Relaxed point defects in Mo2SeTe3 (P-6m2)

Each is one defect in a periodic cell, named by the atoms that it adds and removes. Nearby atoms may have rearranged, and its site needn't be the most stable one. Unless it was free, the lattice is the bulk crystal's, which may come from another functional.

One Se vacancy (Mo36Se17Te54, charge -2), loosely relaxed in r2SCAN+rVV10:
107
Lattice="10.4365 0 0 5.2183 9.0383 0 0 0 27.8433" pbc="T T T"
Mo 6.949 2.003 0.023
Mo 5.192 5.022 0.017
Mo 8.711 5.02 0.021
Mo 12.177 4.998 0.006
Mo 10.432 8.019 0.019
Mo 13.932 8.037 0.015
Se 5.154 1.01 1.591
Se 8.747 1.011 1.608
Se 3.439 3.997 1.63
Se 6.953 4.021 1.61
Se 10.471 3.993 1.623
Se 12.187 7.026 1.601
Se 5.247 7.07 1.607
Se 8.667 7.068 1.599
Te 3.475 2.004 4.938
Te 6.957 2.006 4.937
Te 10.445 2.003 4.939
Te 5.217 5.019 4.937
Te 8.698 5.021 4.939
Te 12.176 5.019 4.94
Te 6.959 8.04 4.938
Te 10.436 8.033 4.937
Te 13.918 8.034 4.939
Mo 1.746 1.006 6.772
Mo 5.222 1.006 6.761
Mo 8.702 1.009 6.76
Mo 3.482 4.018 6.761
Mo 6.962 4.018 6.76
Mo 10.441 4.018 6.761
Mo 5.225 7.033 6.76
Mo 8.701 7.032 6.761
Mo 12.18 7.033 6.76
Te 3.484 2.009 8.584
Te 6.958 2.007 8.579
Te 10.435 2.008 8.582
Te 5.219 5.019 8.578
Te 8.698 5.02 8.578
Te 12.176 5.021 8.579
Te 6.959 8.029 8.583
Te 10.438 8.031 8.579
Te 13.916 8.033 8.576
Te 1.74 1.004 12.102
Te 5.219 1.003 12.1
Te 8.697 1.002 12.101
Te 3.479 4.016 12.101
Te 6.958 4.015 12.102
Te 10.438 4.017 12.101
Te 5.218 7.028 12.101
Te 8.699 7.029 12.101
Te 12.177 7.029 12.101
Mo 3.477 2.006 13.92
Mo 6.955 2.003 13.92
Mo 10.433 2.006 13.92
Mo 5.215 5.018 13.92
Mo 8.694 5.018 13.921
Mo 12.173 5.018 13.921
Mo 6.954 8.03 13.92
Mo 10.434 8.031 13.92
Mo 13.913 8.031 13.921
Te 1.741 1.004 15.738
Te 5.219 1.003 15.741
Te 8.697 1.003 15.74
Te 3.479 4.016 15.741
Te 6.957 4.016 15.739
Te 10.437 4.016 15.74
Te 5.219 7.028 15.74
Te 8.698 7.03 15.739
Te 12.176 7.029 15.74
Te 3.478 2.009 19.26
Te 6.958 2.007 19.259
Te 10.438 2.008 19.26
Te 5.218 5.022 19.261
Te 8.698 5.022 19.26
Te 12.178 5.02 19.259
Te 6.959 8.035 19.26
Te 10.437 8.036 19.26
Te 13.917 8.035 19.26
Mo 1.744 1.008 21.078
Mo 5.222 1.01 21.078
Mo 8.7 1.009 21.077
Mo 3.483 4.019 21.077
Mo 6.962 4.018 21.074
Mo 10.441 4.021 21.076
Mo 5.223 7.036 21.077
Mo 8.701 7.033 21.077
Mo 12.181 7.033 21.074
Te 3.478 2.008 22.903
Te 6.957 2.009 22.902
Te 10.437 2.008 22.902
Te 5.221 5.021 22.898
Te 8.696 5.02 22.898
Te 12.177 5.022 22.898
Te 6.959 8.035 22.902
Te 10.439 8.034 22.899
Te 13.914 8.035 22.899
Se 3.482 4.017 26.231
Se 10.423 4.011 26.236
Se 5.193 7.001 26.224
Se 8.721 7.005 26.23
Se 1.735 0.98 26.313
Se 5.195 1.012 26.266
Se 8.699 1.015 26.255
Se 6.952 4.016 26.281
Se 12.182 7.029 26.263
Mo 3.438 2.064 27.836
Mo 10.443 2.052 27.83
Mo 6.954 7.936 27.768

One Se vacancy (Mo36Se17Te54, charge -1, atomic moments summing to 0.9 μB), loosely relaxed in r2SCAN+rVV10:
107
Lattice="10.4365 0 0 5.2183 9.0383 0 0 0 27.8433" pbc="T T T"
Mo 6.954 1.996 0.019
Mo 5.192 5.025 0.019
Mo 8.707 5.018 0.015
Mo 12.174 4.997 0.02
Mo 10.425 8.03 0.027
Mo 13.924 8.038 0.023
Se 5.174 1.015 1.602
Se 8.734 1.003 1.616
Se 3.449 4.001 1.626
Se 6.955 4.017 1.608
Se 10.463 3.986 1.623
Se 12.175 7.023 1.611
Se 5.219 7.051 1.619
Se 8.67 7.057 1.611
Te 3.471 2.001 4.94
Te 6.958 2.006 4.939
Te 10.444 2.002 4.941
Te 5.218 5.019 4.939
Te 8.697 5.019 4.939
Te 12.175 5.019 4.939
Te 6.957 8.04 4.941
Te 10.435 8.033 4.937
Te 13.917 8.033 4.939
Mo 1.743 1.005 6.773
Mo 5.22 1.006 6.759
Mo 8.702 1.007 6.76
Mo 3.482 4.017 6.759
Mo 6.961 4.018 6.759
Mo 10.441 4.017 6.76
Mo 5.223 7.032 6.761
Mo 8.699 7.033 6.759
Mo 12.179 7.032 6.758
Te 3.482 2.008 8.582
Te 6.957 2.005 8.576
Te 10.434 2.008 8.583
Te 5.217 5.017 8.576
Te 8.696 5.018 8.575
Te 12.176 5.019 8.574
Te 6.958 8.028 8.583
Te 10.436 8.031 8.575
Te 13.914 8.031 8.575
Te 1.742 1.006 12.102
Te 5.221 1.006 12.103
Te 8.699 1.006 12.103
Te 3.481 4.019 12.103
Te 6.96 4.019 12.103
Te 10.439 4.019 12.103
Te 5.22 7.031 12.103
Te 8.7 7.031 12.103
Te 12.179 7.031 12.104
Mo 3.478 2.007 13.92
Mo 6.957 2.006 13.921
Mo 10.435 2.007 13.92
Mo 5.217 5.019 13.921
Mo 8.696 5.019 13.921
Mo 12.175 5.019 13.921
Mo 6.957 8.032 13.92
Mo 10.436 8.032 13.921
Mo 13.914 8.032 13.921
Te 1.742 1.006 15.738
Te 5.221 1.006 15.738
Te 8.7 1.006 15.738
Te 3.481 4.019 15.738
Te 6.96 4.019 15.739
Te 10.439 4.018 15.739
Te 5.221 7.032 15.738
Te 8.7 7.032 15.739
Te 12.179 7.032 15.739
Te 3.479 2.007 19.26
Te 6.957 2.007 19.259
Te 10.437 2.007 19.26
Te 5.218 5.021 19.26
Te 8.698 5.021 19.26
Te 12.176 5.02 19.259
Te 6.958 8.033 19.26
Te 10.436 8.034 19.26
Te 13.916 8.034 19.259
Mo 1.744 1.007 21.076
Mo 5.222 1.009 21.077
Mo 8.701 1.009 21.076
Mo 3.483 4.019 21.077
Mo 6.962 4.019 21.074
Mo 10.441 4.02 21.076
Mo 5.223 7.034 21.076
Mo 8.701 7.033 21.077
Mo 12.18 7.033 21.074
Te 3.478 2.007 22.899
Te 6.958 2.009 22.899
Te 10.438 2.007 22.899
Te 5.221 5.02 22.896
Te 8.696 5.02 22.897
Te 12.176 5.022 22.896
Te 6.958 8.034 22.899
Te 10.438 8.033 22.897
Te 13.915 8.034 22.896
Se 5.224 0.998 26.241
Se 8.689 1.001 26.239
Se 3.48 4.04 26.221
Se 10.428 4.024 26.233
Se 5.185 7.006 26.223
Se 8.723 7.007 26.233
Se 1.743 0.988 26.343
Se 6.955 4.015 26.278
Se 12.173 7.027 26.274
Mo 10.404 2.046 27.817
Mo 3.502 2.077 27.799
Mo 6.936 7.932 27.795

One Te vacancy (Mo36Se18Te53, charge +2), relaxed in r2SCAN+rVV10:
107
Lattice="10.4365 0 0 5.2183 9.0383 0 0 0 27.8433" pbc="T T T"
Mo 3.475 2.004 0.007
Mo 6.953 2.004 0.007
Mo 10.433 2.004 0.007
Mo 5.214 5.016 0.006
Mo 8.693 5.016 0.006
Mo 12.172 5.017 0.006
Mo 6.954 8.029 0.007
Mo 10.432 8.029 0.006
Mo 13.911 8.029 0.007
Se 1.738 1.001 1.609
Se 5.217 1.002 1.609
Se 8.695 1.002 1.609
Se 3.477 4.015 1.609
Se 6.956 4.014 1.609
Se 10.435 4.015 1.609
Se 5.216 7.027 1.609
Se 8.696 7.027 1.609
Se 12.174 7.027 1.609
Te 3.481 2.007 5.003
Te 6.954 2.005 5.015
Te 10.43 2.007 5.005
Te 5.215 5.017 5.015
Te 8.693 5.017 5.012
Te 12.172 5.017 5.017
Te 6.954 8.026 5.005
Te 10.433 8.028 5.015
Te 13.908 8.028 5.011
Mo 1.743 1.007 6.816
Mo 5.217 1.005 6.833
Mo 8.7 1.002 6.831
Mo 3.479 4.013 6.834
Mo 6.961 4.019 6.837
Mo 10.436 4.016 6.834
Mo 5.218 7.034 6.831
Mo 8.696 7.03 6.834
Mo 12.176 7.03 6.839
Te 3.469 1.999 8.647
Te 6.956 2.001 8.646
Te 10.44 1.998 8.641
Te 5.213 5.019 8.647
Te 12.172 5.012 8.649
Te 6.953 8.039 8.642
Te 10.429 8.032 8.65
Te 13.915 8.032 8.649
Te 8.694 5.018 8.651
Te 5.14 1.015 12.125
Te 8.811 1.014 12.124
Te 3.448 3.944 12.125
Te 10.49 3.934 12.116
Te 6.965 4.021 12.1
Te 5.285 7.126 12.122
Te 8.649 7.124 12.112
Te 12.19 7.038 12.173
Mo 6.973 1.982 13.897
Mo 5.206 5.047 13.898
Mo 8.72 5.038 13.898
Mo 12.175 4.952 13.947
Mo 10.375 8.064 13.947
Mo 3.419 1.974 13.986
Mo 10.512 1.978 14.003
Mo 6.969 8.115 14.005
Mo 13.988 8.073 13.954
Te 5.22 1.038 15.749
Te 3.51 4.004 15.75
Te 6.959 4.017 15.682
Te 12.184 7.035 15.71
Te 1.757 1.019 15.839
Te 8.72 1.037 15.764
Te 10.418 4.012 15.761
Te 5.257 7.032 15.767
Te 8.682 7.021 15.766
Te 3.472 2.005 19.175
Te 6.95 2.009 19.169
Te 10.43 2.005 19.171
Te 5.214 5.016 19.17
Te 8.686 5.016 19.175
Te 12.168 5.018 19.166
Te 6.951 8.031 19.171
Te 10.43 8.03 19.166
Te 13.907 8.03 19.17
Mo 1.734 1.003 20.981
Mo 5.218 1.004 20.979
Mo 8.693 1.009 20.978
Mo 3.475 4.021 20.979
Mo 6.952 4.016 20.984
Mo 10.437 4.017 20.98
Mo 5.218 7.029 20.979
Mo 8.695 7.034 20.98
Mo 12.171 7.028 20.978
Te 3.472 2.005 22.799
Te 6.951 2.004 22.805
Te 10.429 2.005 22.803
Te 5.21 5.018 22.804
Te 8.691 5.018 22.801
Te 12.169 5.018 22.803
Te 6.95 8.03 22.804
Te 10.43 8.03 22.803
Te 13.908 8.03 22.798
Se 1.738 1.002 26.246
Se 5.216 1.002 26.246
Se 8.695 1.002 26.246
Se 3.477 4.014 26.246
Se 6.956 4.014 26.245
Se 10.435 4.014 26.245
Se 5.216 7.027 26.246
Se 8.695 7.027 26.245
Se 12.174 7.027 26.245

One Te vacancy (Mo36Se18Te53, charge -2), loosely relaxed in r2SCAN+rVV10:
107
Lattice="10.4365 0 0 5.2183 9.0383 0 0 0 27.8433" pbc="T T T"
Mo 3.47 2.003 0.002
Mo 6.949 2.003 0.001
Mo 10.428 2.003 0.002
Mo 5.21 5.016 0.001
Mo 8.689 5.016 0.001
Mo 12.168 5.016 0.001
Mo 6.949 8.029 0.002
Mo 10.428 8.028 0.001
Mo 13.907 8.028 0.001
Se 1.736 1.002 1.598
Se 5.215 1.002 1.597
Se 8.694 1.002 1.598
Se 3.475 4.016 1.598
Se 6.955 4.015 1.598
Se 10.434 4.016 1.597
Se 5.215 7.028 1.598
Se 8.694 7.028 1.597
Se 12.173 7.028 1.597
Te 3.483 2.012 4.953
Te 6.958 2.009 4.962
Te 10.433 2.011 4.955
Te 5.219 5.022 4.963
Te 8.696 5.022 4.963
Te 12.175 5.024 4.962
Te 6.958 8.031 4.954
Te 10.437 8.035 4.963
Te 13.915 8.035 4.962
Mo 1.744 1.009 6.765
Mo 5.22 1.011 6.782
Mo 8.701 1.01 6.782
Mo 3.48 4.02 6.781
Mo 6.962 4.02 6.784
Mo 10.44 4.021 6.781
Mo 5.224 7.038 6.782
Mo 8.698 7.036 6.782
Mo 12.181 7.036 6.784
Te 3.468 2.005 8.6
Te 6.956 2.005 8.604
Te 10.447 2.004 8.599
Te 5.216 5.023 8.602
Te 8.698 5.023 8.603
Te 12.175 5.021 8.601
Te 6.957 8.047 8.6
Te 10.433 8.037 8.603
Te 13.918 8.038 8.605
Te 5.087 1.016 12.132
Te 8.824 1.024 12.122
Te 3.414 3.963 12.081
Te 6.949 4.002 12.061
Te 10.502 3.956 12.07
Te 12.179 7.044 12.105
Te 5.283 7.106 12.104
Te 8.642 7.1 12.088
Mo 3.28 2.001 13.942
Mo 6.957 2.007 13.881
Mo 5.208 5.013 13.878
Mo 8.699 5.009 13.874
Mo 12.169 5.008 13.912
Mo 10.397 8.012 13.905
Mo 13.945 8.033 13.901
Mo 10.607 2.011 13.954
Mo 6.982 8.076 13.996
Te 5.169 1.036 15.67
Te 8.742 1.035 15.683
Te 3.485 4 15.712
Te 6.952 4.002 15.681
Te 10.424 4.006 15.718
Te 5.232 7.013 15.726
Te 8.693 6.994 15.736
Te 12.179 7.047 15.708
Te 1.739 0.974 15.853
Te 3.486 2.008 19.25
Te 6.96 2.002 19.242
Te 5.222 5.016 19.249
Te 8.698 5.015 19.25
Te 12.178 5.019 19.247
Te 6.961 8.027 19.25
Te 10.44 8.031 19.249
Te 13.917 8.031 19.246
Te 10.437 2.006 19.251
Mo 1.747 1.005 21.066
Mo 5.227 1.007 21.07
Mo 8.7 1.005 21.069
Mo 3.483 4.021 21.07
Mo 6.964 4.014 21.069
Mo 10.444 4.02 21.07
Mo 5.224 7.032 21.068
Mo 8.703 7.03 21.069
Mo 12.182 7.03 21.069
Te 3.48 2.007 22.889
Te 6.96 2.006 22.891
Te 10.44 2.006 22.887
Te 5.221 5.02 22.889
Te 8.699 5.019 22.89
Te 12.178 5.02 22.891
Te 6.96 8.033 22.889
Te 10.439 8.032 22.89
Te 13.917 8.033 22.889
Se 1.736 1.002 26.249
Se 5.215 1.003 26.248
Se 8.694 1.002 26.248
Se 3.476 4.015 26.248
Se 6.954 4.015 26.248
Se 10.434 4.015 26.248
Se 5.215 7.028 26.248
Se 8.694 7.028 26.248
Se 12.173 7.028 26.248

One Te vacancy (Mo36Se18Te53, charge +1, atomic moments summing to 0.8 μB), loosely relaxed in r2SCAN+rVV10:
107
Lattice="10.4365 0 0 5.2183 9.0383 0 0 0 27.8433" pbc="T T T"
Mo 3.476 2.004 0
Mo 6.954 2.004 0
Mo 10.433 2.004 0
Mo 5.215 5.017 0
Mo 8.693 5.017 0
Mo 12.173 5.017 -0.001
Mo 6.954 8.03 0
Mo 10.433 8.03 -0.001
Mo 13.912 8.03 0
Se 1.738 1.003 1.606
Se 5.217 1.001 1.605
Se 8.695 1.001 1.605
Se 3.477 4.015 1.606
Se 6.956 4.015 1.606
Se 10.435 4.015 1.605
Se 5.216 7.027 1.605
Se 8.696 7.027 1.605
Se 12.174 7.028 1.605
Te 3.485 2.011 4.988
Te 6.958 2.01 4.994
Te 10.434 2.011 4.988
Te 5.22 5.019 4.993
Te 8.698 5.02 4.994
Te 12.177 5.021 4.994
Te 6.958 8.03 4.988
Te 10.438 8.033 4.993
Te 13.915 8.033 4.991
Mo 1.745 1.008 6.798
Mo 5.221 1.006 6.815
Mo 8.702 1.006 6.813
Mo 3.482 4.018 6.816
Mo 6.963 4.022 6.819
Mo 10.442 4.017 6.816
Mo 5.222 7.033 6.813
Mo 8.7 7.034 6.815
Mo 12.181 7.033 6.818
Te 3.472 2.001 8.625
Te 6.959 2.005 8.628
Te 10.447 2.001 8.622
Te 5.217 5.023 8.63
Te 8.7 5.022 8.631
Te 12.177 5.019 8.631
Te 6.957 8.045 8.622
Te 10.436 8.035 8.63
Te 13.92 8.035 8.629
Te 5.13 1.012 12.101
Te 8.813 1.011 12.1
Te 3.44 3.939 12.099
Te 10.494 3.929 12.088
Te 6.963 4.02 12.06
Te 12.186 7.036 12.137
Te 5.284 7.127 12.097
Te 8.647 7.125 12.087
Mo 6.971 1.992 13.863
Mo 5.214 5.04 13.865
Mo 8.71 5.03 13.866
Mo 12.173 4.963 13.915
Mo 10.382 8.058 13.916
Mo 13.98 8.067 13.921
Mo 3.399 1.964 13.952
Mo 10.529 1.971 13.971
Mo 6.97 8.13 13.974
Te 5.214 1.035 15.716
Te 8.716 1.034 15.73
Te 3.506 4 15.716
Te 6.958 4.016 15.663
Te 10.415 4.007 15.731
Te 5.253 7.029 15.735
Te 8.677 7.017 15.736
Te 12.181 7.033 15.692
Te 1.753 1.015 15.831
Te 3.472 2.005 19.225
Te 6.948 2.007 19.222
Te 10.427 2.005 19.225
Te 5.212 5.015 19.223
Te 8.684 5.014 19.225
Te 12.167 5.016 19.219
Te 6.95 8.028 19.225
Te 10.428 8.029 19.219
Te 13.905 8.029 19.221
Mo 1.732 1.001 21.035
Mo 5.213 1.002 21.035
Mo 8.691 1.004 21.035
Mo 3.473 4.017 21.035
Mo 6.95 4.014 21.04
Mo 10.431 4.016 21.036
Mo 5.213 7.028 21.035
Mo 8.692 7.029 21.036
Mo 12.169 7.027 21.034
Te 3.47 2.003 22.854
Te 6.949 2.002 22.857
Te 10.428 2.003 22.856
Te 5.208 5.017 22.857
Te 8.688 5.016 22.856
Te 12.167 5.017 22.856
Te 6.949 8.029 22.856
Te 10.428 8.028 22.855
Te 13.905 8.029 22.853
Se 1.738 1.003 26.237
Se 5.216 1.002 26.236
Se 8.696 1.002 26.236
Se 3.477 4.015 26.236
Se 6.956 4.015 26.236
Se 10.434 4.015 26.236
Se 5.216 7.028 26.237
Se 8.696 7.027 26.236
Se 12.174 7.028 26.236

One Mo vacancy (Mo35Se18Te54, charge -2), relaxed in r2SCAN+rVV10:
107
Lattice="10.4365 0 0 5.2183 9.0383 0 0 0 27.8433" pbc="T T T"
Mo 3.473 2.004 -0.002
Mo 6.952 2.004 -0.002
Mo 10.431 2.004 -0.002
Mo 5.212 5.017 -0.002
Mo 8.691 5.017 -0.002
Mo 12.17 5.017 -0.002
Mo 6.952 8.029 -0.002
Mo 10.431 8.03 -0.002
Mo 13.909 8.03 -0.002
Se 1.737 1.002 1.6
Se 5.216 1.002 1.6
Se 8.695 1.003 1.6
Se 3.476 4.015 1.6
Se 6.955 4.015 1.6
Se 10.434 4.015 1.6
Se 5.215 7.028 1.6
Se 8.694 7.028 1.6
Se 12.173 7.028 1.6
Te 3.478 2.007 4.969
Te 6.957 2.009 4.968
Te 10.438 2.012 4.968
Te 5.211 5.019 4.971
Te 8.693 5.022 4.968
Te 12.173 5.024 4.97
Te 6.954 8.033 4.967
Te 10.436 8.035 4.974
Te 13.915 8.036 4.968
Mo 1.744 1.006 6.787
Mo 5.221 1.013 6.79
Mo 8.703 1.011 6.785
Mo 3.473 4.017 6.788
Mo 6.956 4.02 6.786
Mo 10.436 4.027 6.788
Mo 5.218 7.033 6.787
Mo 8.694 7.032 6.786
Mo 12.183 7.033 6.79
Te 3.473 2.006 8.617
Te 6.963 2.009 8.61
Te 10.439 2.012 8.609
Te 5.208 5.017 8.61
Te 8.69 5.021 8.608
Te 12.17 5.021 8.617
Te 6.953 8.033 8.61
Te 10.434 8.035 8.602
Te 13.918 8.042 8.611
Te 8.731 7.059 12.022
Te 5.28 0.991 12.057
Te 6.916 4.023 12.089
Te 10.331 4.092 12.128
Te 5.207 6.98 12.088
Te 12.196 7.097 12.064
Te 1.722 0.891 12.174
Te 3.359 3.951 12.184
Te 8.991 1.17 12.277
Mo 3.544 1.852 13.921
Mo 6.948 2.046 13.917
Mo 5.181 4.993 13.918
Mo 8.549 5.138 13.913
Mo 12.062 5.15 13.916
Mo 6.982 7.836 13.923
Mo 13.958 7.996 13.919
Mo 10.469 8.059 13.917
Te 8.993 1.166 15.558
Te 1.742 0.877 15.692
Te 3.358 3.953 15.654
Te 6.92 4.024 15.744
Te 10.333 4.069 15.684
Te 5.283 0.989 15.781
Te 5.204 6.978 15.753
Te 8.738 7.048 15.814
Te 12.195 7.093 15.77
Te 3.474 2.003 19.221
Te 6.965 2.007 19.228
Te 10.44 2.009 19.229
Te 5.209 5.014 19.229
Te 8.693 5.017 19.229
Te 12.17 5.018 19.221
Te 6.954 8.028 19.229
Te 10.436 8.032 19.236
Te 13.918 8.038 19.228
Mo 5.222 1.012 21.048
Mo 3.474 4.015 21.05
Mo 12.184 7.03 21.048
Mo 1.745 1.002 21.05
Mo 8.703 1.008 21.052
Mo 6.958 4.018 21.052
Mo 10.438 4.023 21.051
Mo 5.219 7.03 21.052
Mo 8.695 7.028 21.053
Te 3.478 2.005 22.868
Te 6.958 2.007 22.87
Te 10.439 2.008 22.869
Te 5.212 5.016 22.868
Te 8.694 5.018 22.871
Te 12.174 5.021 22.869
Te 6.955 8.03 22.871
Te 10.437 8.033 22.864
Te 13.915 8.033 22.87
Se 1.737 1.002 26.24
Se 5.216 1.002 26.24
Se 8.695 1.003 26.24
Se 3.476 4.015 26.24
Se 6.955 4.015 26.24
Se 10.434 4.015 26.24
Se 5.215 7.027 26.24
Se 8.694 7.028 26.24
Se 12.173 7.028 26.24

One Mo vacancy (Mo35Se18Te54, charge -1, atomic moments summing to 0.9 μB), relaxed in r2SCAN+rVV10:
107
Lattice="10.4365 0 0 5.2183 9.0383 0 0 0 27.8433" pbc="T T T"
Mo 3.474 2.004 -0.002
Mo 6.953 2.005 -0.002
Mo 10.432 2.005 -0.002
Mo 5.213 5.018 -0.002
Mo 8.692 5.018 -0.002
Mo 12.171 5.018 -0.002
Mo 6.953 8.03 -0.002
Mo 10.432 8.031 -0.002
Mo 13.911 8.031 -0.002
Se 1.736 1.002 1.601
Se 5.216 1.002 1.601
Se 8.695 1.003 1.601
Se 3.476 4.015 1.601
Se 6.954 4.015 1.601
Se 10.434 4.015 1.601
Se 5.215 7.027 1.601
Se 8.695 7.028 1.601
Se 12.172 7.028 1.601
Te 3.477 2.008 4.968
Te 6.955 2.009 4.967
Te 10.436 2.012 4.968
Te 5.21 5.02 4.97
Te 8.692 5.022 4.968
Te 12.172 5.023 4.97
Te 6.953 8.034 4.967
Te 10.435 8.035 4.975
Te 13.914 8.035 4.968
Mo 1.742 1.008 6.786
Mo 5.219 1.014 6.789
Mo 8.701 1.011 6.785
Mo 3.473 4.017 6.787
Mo 6.956 4.02 6.785
Mo 10.436 4.026 6.787
Mo 5.217 7.034 6.786
Mo 8.694 7.033 6.785
Mo 12.182 7.033 6.789
Te 3.472 2.006 8.616
Te 6.961 2.009 8.61
Te 10.437 2.011 8.607
Te 5.208 5.017 8.607
Te 8.689 5.021 8.606
Te 12.169 5.021 8.615
Te 6.952 8.034 8.607
Te 10.434 8.035 8.601
Te 13.916 8.041 8.61
Te 8.736 7.06 12.01
Te 5.272 0.993 12.065
Te 6.924 4.022 12.08
Te 10.327 4.1 12.12
Te 5.211 6.99 12.079
Te 12.196 7.089 12.068
Te 1.716 0.891 12.184
Te 3.374 3.958 12.177
Te 8.981 1.169 12.279
Mo 3.527 1.865 13.922
Mo 6.95 2.055 13.917
Mo 5.2 5.005 13.918
Mo 12.068 5.129 13.915
Mo 8.545 5.154 13.913
Mo 6.994 7.828 13.923
Mo 13.964 7.991 13.92
Mo 10.464 8.054 13.917
Te 8.987 1.157 15.559
Te 1.746 0.87 15.699
Te 3.374 3.961 15.66
Te 10.329 4.065 15.672
Te 5.276 0.992 15.774
Te 6.928 4.022 15.753
Te 5.208 6.986 15.76
Te 8.741 7.053 15.825
Te 12.194 7.083 15.764
Te 3.474 2.002 19.224
Te 6.963 2.005 19.229
Te 10.438 2.007 19.232
Te 5.209 5.014 19.233
Te 8.693 5.016 19.232
Te 12.17 5.017 19.223
Te 6.953 8.027 19.233
Te 10.436 8.031 19.238
Te 13.917 8.036 19.229
Mo 5.221 1.01 21.05
Mo 1.744 1.002 21.052
Mo 8.702 1.006 21.054
Mo 3.473 4.013 21.051
Mo 6.958 4.016 21.053
Mo 10.438 4.021 21.052
Mo 5.218 7.029 21.053
Mo 8.696 7.028 21.054
Mo 12.183 7.028 21.05
Te 3.477 2.003 22.869
Te 6.957 2.006 22.87
Te 10.438 2.006 22.87
Te 5.212 5.015 22.867
Te 8.694 5.017 22.871
Te 12.173 5.019 22.869
Te 6.955 8.028 22.871
Te 10.436 8.032 22.865
Te 13.914 8.031 22.871
Se 1.736 1.002 26.238
Se 5.216 1.002 26.238
Se 8.695 1.003 26.238
Se 3.476 4.015 26.238
Se 6.954 4.015 26.238
Se 10.434 4.015 26.238
Se 5.215 7.027 26.238
Se 8.695 7.028 26.238
Se 12.172 7.028 26.238

One interstitial Se atom (Mo36Se19Te54, charge -2), relaxed in r2SCAN+rVV10:
109
Lattice="10.4365 0 0 5.2183 9.0383 0 0 0 27.8433" pbc="T T T"
Se 1.721 0.979 1.486
Se 5.196 0.98 1.485
Se 8.675 0.977 1.486
Se 3.46 3.987 1.485
Se 6.932 3.988 1.484
Se 10.414 3.987 1.486
Se 5.196 7.001 1.486
Se 8.675 7.001 1.487
Se 12.155 7.002 1.488
Te 6.931 1.948 4.747
Te 10.416 1.931 4.734
Te 5.198 4.948 4.744
Te 8.656 4.932 4.68
Te 12.166 4.932 4.687
Te 6.936 7.969 4.722
Te 10.413 8.001 4.678
Te 13.894 7.969 4.72
Te 3.471 1.952 4.752
Mo 8.674 0.935 6.55
Mo 10.409 3.981 6.49
Mo 8.718 6.935 6.47
Mo 12.118 6.945 6.473
Mo 5.2 6.965 6.539
Mo 1.734 0.938 6.553
Mo 5.209 0.944 6.566
Mo 3.461 3.965 6.565
Mo 6.945 3.958 6.565
Te 10.415 1.971 8.339
Te 12.13 4.964 8.349
Te 7.004 7.914 8.311
Te 10.411 7.942 8.346
Te 13.821 7.915 8.304
Te 3.454 1.941 8.39
Te 6.948 1.938 8.392
Te 5.198 4.971 8.39
Te 8.695 4.964 8.354
Se 0.003 -0.001 10.363
Te 10.455 4.057 12.319
Te 8.707 7.094 12.318
Te 12.2 7.09 12.32
Te 1.834 1.116 12.399
Te 5.244 1.089 12.367
Te 8.652 1.117 12.388
Te 3.528 4.067 12.363
Te 6.958 4.069 12.359
Te 5.242 7.069 12.36
Mo 8.711 5.075 14.145
Mo 12.191 5.065 14.142
Mo 10.445 8.092 14.144
Mo 3.538 2.087 14.241
Mo 6.938 2.097 14.242
Mo 10.454 2.065 14.17
Mo 5.245 5.055 14.223
Mo 6.981 8.1 14.16
Mo 13.922 8.098 14.154
Te 12.182 7.079 15.949
Te 5.243 1.035 16.031
Te 1.76 1.065 15.99
Te 8.719 1.064 15.984
Te 3.487 4.102 16.019
Te 6.998 4.102 16.025
Te 10.457 4.085 15.962
Te 5.237 7.108 15.972
Te 8.724 7.085 15.958
Te 3.502 2.033 19.347
Te 6.984 2.033 19.347
Te 5.243 5.047 19.35
Te 6.983 8.057 19.35
Te 10.461 2.034 19.35
Te 8.726 5.048 19.353
Te 12.197 5.048 19.353
Te 10.46 8.055 19.351
Te 13.937 8.057 19.35
Mo 1.766 1.031 21.16
Mo 5.246 1.031 21.158
Mo 8.725 1.031 21.16
Mo 3.505 4.044 21.159
Mo 6.986 4.044 21.159
Mo 10.464 4.044 21.164
Mo 5.245 7.058 21.16
Mo 8.724 7.058 21.164
Mo 12.202 7.057 21.164
Te 3.502 2.03 22.968
Te 6.981 2.03 22.968
Te 10.459 2.029 22.97
Te 5.241 5.042 22.968
Te 8.718 5.043 22.971
Te 12.199 5.043 22.971
Te 6.977 8.056 22.972
Te 10.458 8.058 22.971
Te 13.938 8.056 22.97
Se 1.719 0.979 26.14
Se 5.197 0.978 26.139
Se 8.677 0.978 26.141
Se 3.458 3.992 26.139
Se 6.937 3.992 26.139
Se 10.415 3.991 26.142
Se 5.197 7.005 26.141
Se 8.677 7.004 26.143
Se 12.155 7.005 26.143
Mo 3.456 1.98 27.73
Mo 6.932 1.98 27.731
Mo 10.413 1.978 27.733
Mo 5.193 4.992 27.731
Mo 8.671 4.991 27.734
Mo 12.152 4.991 27.734
Mo 6.932 8.005 27.734
Mo 10.411 8.006 27.734
Mo 13.891 8.005 27.734
